Relaxed structures from a DFT study of the intrinsic stacking fault on (111) in a random fcc Cu0.917Mg0.083 alloy

They can include metastable forms and reference structures, such as a clean host or a free molecule. Learned potentials proposed many of the starting structures, and made any amorphous part.

The alloy (Cu66Mg6), relaxed in r2SCAN:
72
Lattice="7.6897 -4.4396 0 0 8.8793 0 -1.2816 0.7399 12.5541" pbc="T T T"
Cu 3.868 -0.783 1.039
Cu 0.031 1.46 1.045
Cu 2.511 5.919 1.005
Cu 5.161 5.876 1.031
Cu 6.414 -0.785 1.089
Cu 2.52 1.536 1.119
Mg 5.104 1.499 1.057
Cu 1.25 3.728 1.088
Cu 6.432 3.722 1.093
Cu 3.789 3.77 1.081
Cu 0.016 5.931 1.073
Cu 1.287 8.114 1.125
Cu 6.465 -2.254 3.117
Cu 2.595 0.028 3.136
Cu 5.125 4.369 3.142
Cu -0.036 4.464 3.146
Mg 3.804 6.596 3.11
Cu 0.02 -0.003 3.15
Cu 5.153 0.033 3.199
Cu 1.27 2.217 3.151
Cu 3.814 2.239 3.221
Cu 6.424 2.248 3.214
Cu 2.491 4.382 3.179
Cu 1.225 6.658 3.183
Cu 1.324 0.722 5.167
Cu 0.077 3.029 5.175
Cu 6.376 5.101 5.163
Cu 1.299 5.217 5.246
Cu 2.538 -1.464 5.284
Cu 3.843 0.744 5.259
Cu 6.462 0.815 5.269
Cu 2.546 2.936 5.282
Cu 5.109 2.933 5.268
Cu 3.812 5.088 5.284
Cu 0.014 7.439 5.281
Mg 5.208 -1.483 5.359
Mg 0.02 1.468 7.222
Cu 2.615 1.46 7.329
Cu 5.127 1.466 7.338
Cu 6.365 3.653 7.33
Cu 1.308 3.768 7.329
Cu 2.573 5.932 7.341
Cu 1.314 8.112 7.346
Cu 3.856 -0.746 7.408
Cu 6.467 -0.627 7.396
Cu 3.826 3.655 7.363
Cu 5.054 5.833 7.391
Cu 0.03 5.961 7.351
Cu 2.551 0.005 9.395
Cu 5.108 0.039 9.438
Cu 3.836 2.209 9.438
Cu 6.398 2.187 9.412
Cu 1.345 2.287 9.387
Cu 5.105 4.377 9.438
Cu 2.582 4.476 9.412
Cu 1.286 6.674 9.438
Cu -0.029 8.792 9.405
Mg 6.389 -2.207 9.534
Cu 0.05 4.495 9.452
Cu 3.797 6.668 9.455
Cu 3.876 0.709 11.48
Cu 6.39 0.737 11.534
Mg 1.255 0.769 11.519
Cu 5.142 2.946 11.487
Cu 2.562 3.045 11.484
Cu 1.289 5.202 11.516
Cu 3.858 5.165 11.521
Cu -0.039 7.352 11.508
Cu 2.575 7.363 11.519
Cu 5.093 -1.463 11.583
Cu 0.018 3.059 11.586
Cu 6.356 5.116 11.587

The alloy (Cu66Mg6), relaxed in r2SCAN:
72
Lattice="7.6897 -4.4396 0 0 8.8793 0 0 -1.4799 12.5561" pbc="T T T"
Cu 6.425 -3.662 1.043
Cu 5.13 2.973 0.981
Cu 3.815 5.188 0.994
Cu 2.529 -1.516 1.089
Cu 5.044 -1.513 1.078
Cu 3.814 0.741 1.092
Mg 6.412 0.712 1.052
Cu 1.268 0.77 1.106
Cu 0.048 2.937 1.076
Cu 2.612 2.965 1.092
Cu 1.323 5.143 1.052
Cu 0.004 7.433 1.073
Cu 6.433 -2.142 3.127
Cu 0.058 -0.011 3.136
Cu 2.56 -0.024 3.145
Mg 5.08 4.41 3.093
Cu 1.259 6.637 3.138
Cu 3.822 -2.214 3.155
Cu 5.092 -0.022 3.208
Cu 3.82 2.147 3.172
Cu 1.284 2.238 3.166
Cu 6.396 2.191 3.185
Cu 0.018 4.446 3.205
Cu 2.506 4.45 3.17
Cu 2.591 -1.499 5.181
Cu 5.119 -1.482 5.248
Cu 1.37 0.803 5.191
Cu 7.668 2.892 5.186
Cu 2.589 2.999 5.242
Mg 6.492 -3.685 5.334
Cu 3.839 0.716 5.275
Cu 6.389 0.713 5.258
Cu 5.095 2.888 5.291
Cu 0.055 3.03 5.263
Cu 1.289 5.214 5.275
Cu 3.815 5.191 5.292
Cu 3.898 -0.756 7.321
Cu 6.408 -0.753 7.323
Mg 1.304 -0.748 7.251
Cu 7.645 1.434 7.326
Cu 2.599 1.546 7.327
Cu 1.31 3.738 7.344
Cu 2.587 5.888 7.343
Cu 5.135 -2.965 7.398
Cu 5.113 1.443 7.355
Cu 0.053 1.592 7.395
Cu 6.338 3.63 7.386
Cu 3.853 3.711 7.352
Cu 3.817 -2.21 9.381
Cu 6.368 -2.171 9.434
Cu 5.12 -0.003 9.419
Cu 7.68 -0.034 9.405
Cu 2.632 0.07 9.406
Cu 3.874 2.247 9.427
Cu 6.391 2.173 9.428
Cu 1.348 2.264 9.431
Cu 2.56 4.449 9.445
Cu 1.239 6.564 9.416
Mg 7.66 -4.409 9.547
Cu 5.07 4.463 9.457
Mg 2.521 -1.478 11.512
Cu 5.119 -1.481 11.472
Cu 6.414 0.735 11.463
Cu 3.887 0.781 11.517
Cu 0.022 2.921 11.461
Cu 2.589 2.956 11.508
Cu 5.145 2.989 11.498
Cu 1.236 5.1 11.54
Cu 3.834 5.161 11.51
Cu 6.36 -3.639 11.61
Cu 1.316 0.81 11.599
Cu 7.63 2.919 11.586

The alloy (Cu66Mg6), relaxed in r2SCAN:
72
Lattice="7.6897 -4.4396 0 0 8.8793 0 1.2816 0.7399 12.5513" pbc="T T T"
Cu 5.048 -1.467 1.017
Mg 6.414 0.761 1.034
Cu 1.324 5.149 1.039
Cu 3.827 5.163 1.009
Cu 6.415 5.173 1.033
Cu 7.677 -1.524 1.091
Cu 1.272 0.743 1.109
Cu 3.814 0.78 1.105
Cu 2.576 2.951 1.062
Cu 5.129 3.032 1.057
Cu 7.741 2.985 1.066
Cu 2.564 7.354 1.103
Cu 7.718 -3.016 3.13
Cu 3.819 -0.688 3.142
Cu 6.45 3.636 3.142
Cu 1.284 3.713 3.095
Cu 3.828 3.677 3.127
Cu 6.383 -0.696 3.161
Cu 2.536 1.497 3.174
Cu 5.107 1.522 3.178
Cu 7.721 1.467 3.195
Cu 2.534 5.897 3.159
Mg 5.129 5.919 3.164
Cu 1.297 8.106 3.151
Cu 1.269 0.647 5.197
Cu 3.884 0.729 5.195
Cu 2.618 3.023 5.189
Cu 2.582 7.403 5.248
Mg 7.714 -1.499 5.252
Cu 5.096 -1.445 5.3
Cu 6.395 0.778 5.254
Cu 7.683 2.939 5.254
Cu 5.115 2.973 5.254
Cu 6.403 5.101 5.288
Cu 1.315 5.23 5.257
Cu 3.829 5.19 5.293
Cu 3.863 -0.781 7.343
Mg 2.59 1.468 7.252
Cu 5.178 1.473 7.327
Cu 7.691 1.472 7.328
Cu 3.877 3.751 7.344
Cu 5.133 5.925 7.345
Cu 1.241 8.092 7.332
Cu 7.628 -3.016 7.371
Cu 6.42 -0.74 7.381
Cu 6.395 3.67 7.353
Cu 1.311 3.792 7.361
Cu 2.576 5.95 7.356
Cu 6.353 -2.199 9.439
Cu 2.527 -0.095 9.416
Cu 5.101 0.003 9.375
Cu 7.653 0.044 9.422
Cu 6.404 2.223 9.418
Cu 3.917 2.287 9.423
Cu 7.672 4.4 9.42
Cu 2.619 4.477 9.42
Cu 5.153 4.464 9.431
Cu 1.266 6.629 9.414
Cu 3.839 6.663 9.441
Mg 1.254 2.25 9.536
Cu 5.115 -1.516 11.502
Mg 3.82 0.737 11.519
Cu 6.41 0.745 11.451
Cu 5.185 3.007 11.541
Cu 7.694 2.978 11.468
Cu 1.301 5.135 11.46
Cu 3.863 5.167 11.505
Cu 6.426 5.204 11.494
Cu 2.523 7.321 11.536
Cu 7.64 -1.438 11.595
Cu 1.235 0.7 11.576
Cu 2.582 3.018 11.602

The alloy (Cu66Mg6), relaxed in r2SCAN:
72
Lattice="7.6897 -4.4396 0 0 8.8793 0 -1.2816 0.7399 12.5556" pbc="T T T"
Cu 6.426 -3.704 1.007
Cu 5.046 -1.452 0.988
Mg 6.404 0.776 1.017
Cu 3.795 5.147 0.964
Cu 1.271 0.743 1.115
Cu 3.814 0.776 1.115
Cu -0.023 2.918 1.083
Cu 2.551 2.944 1.076
Cu 5.117 3.044 1.069
Cu 1.306 5.132 1.056
Cu 0.053 7.433 1.073
Cu 2.568 7.351 1.119
Mg 5.052 5.882 3.048
Cu 6.403 -0.684 3.144
Cu 0.035 1.456 3.145
Cu 3.778 3.65 3.14
Cu 1.237 3.692 3.143
Cu 6.431 3.663 3.134
Cu 1.31 -0.748 3.161
Cu 3.837 -0.692 3.172
Cu 2.558 1.472 3.164
Cu 5.108 1.525 3.186
Cu 0.011 5.941 3.177
Cu 2.487 5.89 3.151
Cu 5.087 0.065 5.236
Cu 3.853 2.236 5.245
Cu 6.417 2.207 5.246
Cu 1.364 2.252 5.204
Cu 0.04 4.491 5.248
Cu 2.589 4.454 5.227
Cu 1.278 6.657 5.245
Cu 0.009 8.816 5.192
Mg 6.393 -2.16 5.272
Cu 2.537 0.024 5.264
Cu 5.12 4.382 5.255
Cu 3.753 6.685 5.251
Cu 3.901 -0.762 7.32
Cu 2.685 1.475 7.332
Cu 5.152 1.509 7.332
Cu 1.302 3.726 7.318
Cu 3.834 3.692 7.338
Cu 6.398 3.676 7.328
Cu 0.014 5.941 7.343
Cu 2.558 5.887 7.344
Cu 5.049 5.88 7.343
Cu 1.35 8.04 7.327
Cu 6.416 -0.634 7.36
Mg 0.158 1.391 7.368
Cu 2.544 0.002 9.353
Cu 5.078 0.048 9.41
Cu 3.854 2.238 9.425
Cu 6.403 2.183 9.421
Cu 5.119 4.407 9.404
Cu 0.053 4.465 9.411
Cu 2.594 4.461 9.431
Cu 1.276 6.646 9.445
Cu 3.783 6.685 9.421
Mg 6.378 -2.192 9.516
Cu 1.379 2.299 9.465
Cu -0.024 8.753 9.456
Cu 3.846 0.753 11.441
Mg 1.267 0.729 11.535
Cu 6.423 0.688 11.457
Cu 5.137 2.99 11.465
Cu 1.287 5.15 11.494
Cu 3.868 5.205 11.482
Cu 2.549 7.361 11.491
Cu 5.073 -1.436 11.574
Cu 0.012 3.006 11.601
Cu 2.626 3.011 11.566
Cu 6.372 5.139 11.568
Cu -0.036 7.306 11.56

The alloy (Cu66Mg6), relaxed in r2SCAN:
72
Lattice="7.6897 -4.4396 0 0 8.8793 0 0 -1.4799 12.5585" pbc="T T T"
Cu 6.425 -3.713 1.007
Cu 5.062 -1.468 0.989
Mg 6.404 0.766 1.049
Cu 1.313 5.15 1.048
Cu 3.805 5.148 0.987
Cu 2.57 -1.524 1.107
Cu 7.673 -1.525 1.074
Cu 1.27 0.741 1.089
Cu 3.812 0.775 1.095
Cu 2.552 2.949 1.065
Cu 5.107 3.029 1.065
Cu 0.053 7.425 1.071
Mg 5.084 -2.998 3.078
Cu 1.307 -0.742 3.143
Cu 3.863 -0.702 3.134
Cu 0.047 1.458 3.13
Cu 2.559 1.478 3.14
Cu 3.784 3.648 3.149
Cu 6.422 3.646 3.118
Cu 1.249 3.717 3.119
Cu 6.427 -0.703 3.172
Cu 5.101 1.511 3.199
Cu 0.022 5.949 3.194
Cu 2.508 5.91 3.157
Cu 7.668 -4.508 5.163
Cu 2.599 -0.005 5.173
Cu 5.121 0.022 5.234
Cu 6.395 2.199 5.241
Cu 1.361 2.3 5.161
Cu 0.053 4.508 5.247
Cu 2.587 4.474 5.217
Cu 3.808 -2.195 5.265
Mg 6.479 -2.204 5.346
Cu 3.834 2.209 5.264
Cu 5.104 4.36 5.254
Cu 1.302 6.694 5.253
Mg 1.303 0.788 7.226
Cu 3.909 0.749 7.318
Cu 6.422 0.715 7.321
Cu 5.138 2.94 7.347
Cu 7.663 2.9 7.289
Cu 2.616 3.034 7.328
Cu 1.309 5.188 7.314
Cu 3.851 5.198 7.31
Cu 6.335 -3.75 7.369
Cu 2.567 -1.484 7.351
Cu 5.095 -1.452 7.375
Cu 0.049 3.04 7.409
Cu 3.859 -2.251 9.388
Cu 6.401 -2.2 9.406
Cu 2.636 0.033 9.416
Cu 5.124 -0.002 9.433
Cu 7.678 0.01 9.446
Cu 3.835 2.221 9.421
Cu 6.368 2.168 9.409
Cu 5.057 4.429 9.433
Cu 2.547 4.456 9.435
Cu 1.262 6.596 9.379
Mg 7.67 -4.476 9.515
Cu 1.325 2.27 9.452
Mg 2.546 -1.498 11.513
Cu 5.14 -1.479 11.454
Cu 3.888 0.782 11.548
Cu 6.402 0.76 11.488
Cu 0.009 2.919 11.481
Cu 2.572 2.944 11.509
Cu 5.138 2.972 11.492
Cu 1.243 5.106 11.542
Cu 3.836 5.131 11.507
Cu 6.366 -3.674 11.568
Cu 1.292 0.788 11.586
Cu 7.645 2.901 11.568

The alloy (Cu66Mg6), relaxed in r2SCAN:
72
Lattice="7.6897 -4.4396 0 0 8.8793 0 1.2816 0.7399 12.5555" pbc="T T T"
Cu 5.067 -1.467 0.98
Mg 6.407 0.778 1.05
Cu 2.534 2.939 1.04
Cu 3.776 5.149 1.008
Cu 6.425 5.172 0.996
Cu 7.684 -1.514 1.07
Cu 1.279 0.748 1.079
Cu 3.819 0.774 1.107
Cu 5.09 3.019 1.089
Cu 7.742 3.004 1.052
Cu 1.307 5.162 1.063
Cu 2.575 7.358 1.108
Cu 7.736 -2.981 3.113
Cu 3.868 -0.708 3.133
Cu 2.559 1.476 3.136
Cu 6.418 3.644 3.112
Cu 1.252 3.715 3.12
Mg 5.083 5.877 3.071
Cu 1.306 8.139 3.134
Cu 6.429 -0.705 3.169
Cu 5.105 1.504 3.212
Cu 7.712 1.517 3.193
Cu 3.772 3.643 3.15
Cu 2.504 5.914 3.174
Cu 7.662 4.365 5.145
Cu 2.604 -0.018 5.163
Cu 5.126 0.008 5.244
Cu 7.745 0.072 5.236
Cu 1.359 2.285 5.158
Cu 5.092 4.355 5.248
Cu 2.579 4.469 5.228
Mg 6.483 -2.22 5.338
Cu 3.829 2.197 5.265
Cu 6.399 2.204 5.252
Cu 1.294 6.7 5.265
Cu 3.818 6.671 5.27
Mg 1.296 0.728 7.214
Cu 3.899 0.716 7.315
Cu 6.421 0.732 7.306
Cu 5.107 2.925 7.325
Cu 7.661 2.925 7.333
Cu 2.587 3.013 7.322
Cu 1.308 5.217 7.32
Cu 3.85 5.175 7.319
Cu 2.595 7.366 7.329
Cu 5.137 -1.491 7.398
Cu 7.74 -1.364 7.372
Cu 6.33 5.091 7.36
Cu 3.824 -0.762 9.392
Cu 6.361 -0.669 9.431
Cu 2.602 1.508 9.388
Cu 5.149 1.499 9.37
Cu 7.71 1.485 9.4
Cu 1.312 3.747 9.421
Cu 3.853 3.68 9.426
Cu 6.389 3.652 9.425
Cu 2.566 5.91 9.406
Cu 5.049 5.888 9.431
Cu 1.324 8.099 9.44
Mg 7.628 -2.924 9.497
Cu 5.148 -1.552 11.486
Cu 1.279 0.736 11.543
Mg 3.868 0.715 11.521
Cu 6.446 0.78 11.454
Cu 2.519 2.976 11.516
Cu 5.153 2.982 11.536
Cu 7.694 3.025 11.479
Cu 3.817 5.142 11.503
Cu 1.305 5.182 11.483
Cu 2.551 7.334 11.541
Cu 7.686 -1.406 11.562
Cu 6.364 5.158 11.567

The alloy (Cu66Mg6), relaxed in r2SCAN:
72
Lattice="7.6895 -4.4395 0 0 8.8791 0 -1.2816 0.7399 12.5608" pbc="T T T"
Cu 1.3 -0.681 1.048
Cu -0.029 1.47 1.026
Cu 2.59 1.453 1.023
Cu 1.333 3.661 1.008
Cu 3.868 3.693 1.05
Cu 5.133 -2.948 1.077
Cu 6.422 -0.788 1.069
Cu 3.856 -0.746 1.072
Cu 5.091 1.462 1.099
Cu 6.374 3.763 1.117
Cu 2.649 5.948 1.057
Mg 0.087 5.889 1.178
Cu 2.609 -0.024 3.139
Cu 5.146 -0.018 3.135
Mg 1.277 2.206 3.148
Cu 3.887 2.234 3.133
Cu 2.582 4.498 3.081
Cu -0.043 8.815 3.139
Cu 6.359 -2.255 3.177
Cu 3.853 -2.206 3.178
Cu 6.386 2.212 3.227
Cu -0.062 4.395 3.218
Cu 5.102 4.437 3.171
Cu 1.338 6.739 3.217
Cu 1.21 0.632 5.196
Cu 3.872 0.736 5.16
Cu 2.631 2.978 5.2
Cu 3.894 5.22 5.229
Cu 6.394 5.159 5.245
Cu 5.148 -1.468 5.253
Cu 2.614 -1.422 5.303
Cu 6.374 0.714 5.26
Cu -0.01 2.884 5.345
Cu 5.108 2.963 5.257
Mg 1.296 5.172 5.281
Cu -0.06 7.395 5.277
Mg 2.466 1.414 7.212
Cu 5.119 -2.927 7.318
Cu 5.16 1.465 7.287
Cu 6.36 3.683 7.348
Cu 3.834 3.779 7.287
Cu 3.887 -0.747 7.361
Cu 6.422 -0.735 7.36
Cu -0.093 1.431 7.368
Cu 1.274 3.698 7.433
Cu -0.025 5.897 7.394
Cu 2.594 5.947 7.401
Cu 1.215 8.041 7.353
Cu 3.855 -2.199 9.444
Cu 6.388 -2.192 9.428
Cu 2.523 -0.076 9.446
Cu 5.138 -0.01 9.431
Mg 3.815 2.215 9.399
Cu 6.462 2.221 9.422
Cu 5.141 4.527 9.382
Cu 1.293 6.635 9.45
Cu -0.014 8.868 9.432
Cu 1.191 2.203 9.47
Cu 0.004 4.438 9.456
Cu 2.555 4.474 9.462
Cu 6.456 -3.638 11.513
Cu 2.589 -1.471 11.535
Cu 5.128 -1.474 11.517
Cu 1.317 0.748 11.514
Cu 6.413 0.712 11.493
Cu -0.018 2.971 11.528
Cu 2.487 2.995 11.548
Cu 1.271 5.209 11.537
Cu 3.821 5.247 11.521
Cu 0.089 7.428 11.51
Cu 3.844 0.703 11.576
Mg 5.144 3.051 11.56

The alloy (Cu66Mg6), relaxed in r2SCAN:
72
Lattice="7.6895 -4.4395 0 0 8.8791 0 0 -1.4798 12.557" pbc="T T T"
Cu 6.411 -3.71 1.042
Cu 2.611 -1.451 1
Cu 7.631 -1.509 1.036
Cu 1.282 0.792 1.003
Cu 3.892 0.769 1.016
Mg 1.26 5.188 1.031
Cu 3.892 5.159 1.045
Cu 5.11 -1.505 1.075
Cu 6.363 0.689 1.128
Cu 2.586 2.929 1.089
Cu 5.131 2.999 1.117
Cu 0.081 7.52 1.158
Cu 3.829 -2.269 3.132
Cu 6.385 -2.234 3.134
Mg 2.542 0.018 3.141
Cu 3.921 2.242 3.128
Cu 1.21 2.259 3.104
Cu 7.627 -4.404 3.205
Cu 5.158 -0.016 3.158
Cu 7.671 -0.031 3.212
Cu 6.433 2.208 3.158
Cu 2.587 4.454 3.162
Cu 5.121 4.452 3.184
Cu 1.243 6.624 3.2
Cu 2.5 -1.56 5.224
Cu 5.129 -1.498 5.174
Cu 7.643 -1.518 5.241
Cu 3.909 0.74 5.226
Cu 5.18 2.992 5.238
Cu 6.401 -3.688 5.27
Cu 1.253 0.684 5.325
Cu 6.397 0.736 5.254
Mg 2.565 2.935 5.251
Cu 7.67 2.954 5.262
Cu 1.225 5.175 5.27
Cu 3.862 5.224 5.283
Mg 3.761 -0.801 7.257
Cu 6.441 -0.758 7.284
Cu 7.65 1.468 7.344
Cu 5.128 1.551 7.296
Cu 6.402 3.727 7.337
Cu 2.5 5.826 7.345
Cu 5.149 -2.981 7.354
Cu 1.196 -0.769 7.361
Cu 0.007 1.483 7.353
Cu 2.551 1.479 7.42
Cu 1.254 3.678 7.365
Cu 3.869 3.72 7.381
Cu 7.685 -4.406 9.435
Cu 6.409 -2.248 9.407
Mg 5.133 0.005 9.443
Cu 1.281 2.225 9.435
Cu 3.85 2.245 9.433
Cu 6.449 2.293 9.407
Cu 0.066 4.444 9.407
Cu 2.578 4.413 9.426
Cu 5.14 4.442 9.442
Cu 1.287 6.672 9.41
Cu 3.812 -2.3 9.463
Cu 2.491 0.007 9.487
Cu 6.404 -3.715 11.515
Cu 7.666 -1.525 11.453
Cu 2.598 -1.447 11.511
Cu 1.28 0.796 11.54
Cu 2.585 2.959 11.484
Cu 5.129 2.977 11.504
Cu 3.864 5.144 11.528
Cu 1.377 5.236 11.456
Cu 0.063 7.475 11.502
Cu 5.122 -1.556 11.559
Cu 3.807 0.78 11.569
Mg 6.509 0.781 11.659

The alloy (Cu66Mg6), relaxed in r2SCAN:
72
Lattice="7.6895 -4.4395 0 0 8.8791 0 1.2816 0.7399 12.5586" pbc="T T T"
Cu 1.281 0.747 1.003
Cu 3.888 0.741 1.016
Cu 2.565 2.966 1.013
Mg 1.263 5.207 1.025
Cu 3.881 5.193 1.041
Cu 6.408 5.152 1.018
Cu 5.145 -1.508 1.057
Cu 7.678 -1.535 1.066
Cu 6.368 0.679 1.122
Cu 5.093 2.966 1.125
Cu 7.719 3.05 1.14
Cu 2.607 7.481 1.058
Cu 7.654 -2.979 3.132
Cu 3.898 -0.801 3.149
Mg 2.556 1.475 3.137
Cu 3.819 3.747 3.104
Cu 5.161 5.925 3.106
Cu 2.561 5.966 3.142
Cu 6.438 -0.766 3.157
Cu 5.161 1.452 3.157
Cu 7.659 1.511 3.181
Cu 1.269 3.735 3.203
Cu 6.383 3.719 3.16
Cu 1.261 8.11 3.177
Cu 3.806 0.663 5.213
Cu 6.448 0.701 5.206
Cu 5.12 2.927 5.164
Cu 1.256 5.183 5.243
Cu 6.447 5.209 5.23
Cu 7.72 -1.496 5.254
Cu 5.172 -1.437 5.269
Cu 1.235 0.716 5.289
Cu 2.57 2.917 5.325
Cu 7.652 2.953 5.254
Mg 3.859 5.193 5.261
Cu 2.501 7.432 5.256
Mg 5.046 1.427 7.246
Cu 7.675 -2.934 7.347
Cu 3.786 -0.829 7.336
Cu 7.731 1.464 7.298
Cu 1.292 3.704 7.342
Cu 6.391 3.767 7.272
Cu 6.437 -0.763 7.357
Cu 2.477 1.45 7.356
Cu 3.834 3.709 7.416
Cu 2.54 5.906 7.371
Cu 5.156 5.946 7.389
Cu 1.235 8.121 7.358
Cu 2.565 0.01 9.408
Cu 7.693 -0.028 9.41
Cu 1.271 2.25 9.429
Mg 6.412 2.224 9.432
Cu 2.559 4.441 9.434
Cu 5.129 4.464 9.43
Cu 7.718 4.511 9.405
Cu 3.858 6.64 9.426
Cu 1.351 6.661 9.421
Cu 6.415 -2.212 9.457
Cu 5.09 -0.076 9.461
Cu 3.768 2.223 9.475
Cu 5.135 -1.499 11.547
Cu 7.689 -1.497 11.523
Cu 1.334 0.805 11.492
Cu 3.877 0.772 11.511
Cu 2.553 2.996 11.53
Cu 1.261 5.123 11.465
Cu 3.86 5.186 11.468
Cu 6.394 5.193 11.512
Cu 2.659 7.469 11.472
Cu 6.405 0.664 11.552
Cu 5.085 2.986 11.558
Mg 7.776 2.992 11.648

The alloy (Cu66Mg6), relaxed in r2SCAN:
72
Lattice="7.6895 -4.4395 0 0 8.8791 0 -1.2816 0.7399 12.5497" pbc="T T T"
Cu 2.608 -1.391 1.048
Cu 3.892 0.748 1.028
Cu 1.287 0.755 1.018
Cu -0.029 2.9 1.043
Cu 2.569 2.971 1.024
Cu 6.393 5.144 1.034
Mg 1.269 5.219 1.012
Cu 3.879 5.186 1.042
Cu 5.14 -1.521 1.075
Cu 6.375 0.675 1.138
Cu 5.101 2.959 1.127
Cu 0.027 7.487 1.149
Cu 3.896 -0.764 3.131
Cu -0.072 1.445 3.114
Cu 1.201 3.708 3.121
Cu 3.864 3.756 3.111
Cu 5.119 5.906 3.148
Cu 2.59 5.976 3.137
Cu 6.404 -0.77 3.165
Mg 2.568 1.496 3.181
Cu 5.192 1.475 3.169
Cu 6.405 3.695 3.172
Cu -0.002 5.925 3.206
Cu 1.277 8.107 3.157
Cu 3.861 -2.208 5.246
Cu 6.35 -2.214 5.236
Cu 2.569 -0.108 5.217
Cu 0.03 0.012 5.246
Cu 5.088 0.005 5.239
Cu 1.102 2.234 5.213
Cu 3.986 2.24 5.235
Mg 2.537 4.406 5.247
Cu 5.195 4.454 5.237
Cu 1.266 6.675 5.248
Cu 6.449 2.246 5.258
Cu -0.094 4.446 5.251
Mg 2.489 1.461 7.203
Cu 6.39 -0.756 7.337
Cu -0.105 1.471 7.343
Cu 5.209 1.451 7.312
Cu 3.905 3.747 7.343
Cu 6.402 3.686 7.344
Cu 0.027 5.893 7.321
Cu 5.097 5.93 7.331
Cu 1.234 8.084 7.347
Cu 3.851 -0.764 7.358
Cu 1.218 3.71 7.392
Cu 2.565 5.948 7.372
Cu 6.395 -2.195 9.434
Cu 0.006 0.022 9.408
Cu 5.126 -0.044 9.414
Mg 3.85 2.199 9.441
Cu 6.491 2.219 9.399
Cu -0.016 4.445 9.423
Cu 2.56 4.45 9.409
Cu 5.172 4.507 9.422
Cu 1.294 6.642 9.419
Cu 3.844 6.65 9.445
Cu 2.53 -0.075 9.456
Cu 1.206 2.232 9.455
Cu 1.296 5.183 11.449
Cu 6.463 -3.633 11.506
Cu 5.117 -1.509 11.516
Cu 6.384 0.681 11.456
Cu 1.319 0.78 11.5
Cu -0.005 2.997 11.522
Cu 3.828 5.183 11.504
Cu 2.57 7.374 11.539
Cu 0.095 7.475 11.461
Cu 3.844 0.654 11.563
Cu 2.523 2.986 11.554
Mg 5.218 2.985 11.645

The alloy (Cu66Mg6), relaxed in r2SCAN:
72
Lattice="7.6895 -4.4395 0 0 8.8791 0 0 -1.4798 12.5562" pbc="T T T"
Cu 7.669 -1.545 1.045
Cu 2.605 -1.393 1.047
Cu 1.28 0.743 1.003
Cu 3.893 0.746 0.999
Cu 2.568 2.971 1
Mg 1.264 5.211 1.034
Cu 3.878 5.2 1.032
Cu 6.397 -3.729 1.052
Cu 5.141 -1.519 1.071
Cu 6.371 0.679 1.133
Cu 5.095 2.965 1.112
Cu 0.011 7.476 1.144
Cu 7.642 -2.992 3.139
Cu 1.261 -0.775 3.147
Cu 3.892 -0.753 3.122
Cu 6.419 -0.772 3.147
Mg 2.568 1.49 3.129
Cu 1.21 3.691 3.149
Cu 3.851 3.774 3.091
Cu 2.587 5.994 3.138
Cu 5.123 -2.959 3.155
Cu 5.178 1.489 3.153
Cu 7.675 1.482 3.221
Cu 6.389 3.698 3.173
Cu 7.683 -4.444 5.223
Cu 3.871 -2.166 5.238
Cu 6.426 -2.226 5.223
Cu 2.518 -0.066 5.204
Cu 5.142 0 5.174
Cu 7.64 -0.015 5.248
Cu 3.912 2.266 5.195
Mg 2.552 4.456 5.239
Cu 5.171 4.472 5.234
Cu 1.258 2.167 5.303
Cu 6.395 2.236 5.266
Cu 1.236 6.686 5.256
Mg 3.773 0.77 7.236
Cu 6.406 -3.711 7.322
Cu 2.547 -1.535 7.34
Cu 5.156 -1.539 7.274
Cu 7.668 -1.468 7.34
Cu 1.2 0.717 7.34
Cu 6.449 0.76 7.301
Cu 5.124 3.011 7.338
Cu 7.68 2.972 7.327
Cu 2.516 3 7.382
Cu 1.252 5.211 7.367
Cu 3.873 5.19 7.364
Cu 7.673 -4.45 9.433
Cu 3.808 -2.271 9.434
Cu 6.428 -2.299 9.412
Mg 5.138 -0.079 9.426
Cu 2.488 -0.016 9.441
Cu 1.296 2.192 9.412
Cu 3.85 2.255 9.449
Cu 6.418 2.254 9.396
Cu 0.083 4.409 9.417
Cu 2.579 4.444 9.422
Cu 5.126 4.439 9.445
Cu 1.257 6.667 9.43
Cu 6.403 -3.738 11.528
Cu 7.674 -1.552 11.462
Cu 2.598 -1.448 11.497
Cu 1.278 0.761 11.516
Cu 3.805 0.762 11.535
Cu 2.569 2.969 11.465
Cu 5.116 2.971 11.523
Cu 1.373 5.246 11.482
Cu 3.852 5.164 11.533
Cu 0.039 7.453 11.514
Cu 5.134 -1.576 11.557
Mg 6.49 0.755 11.634
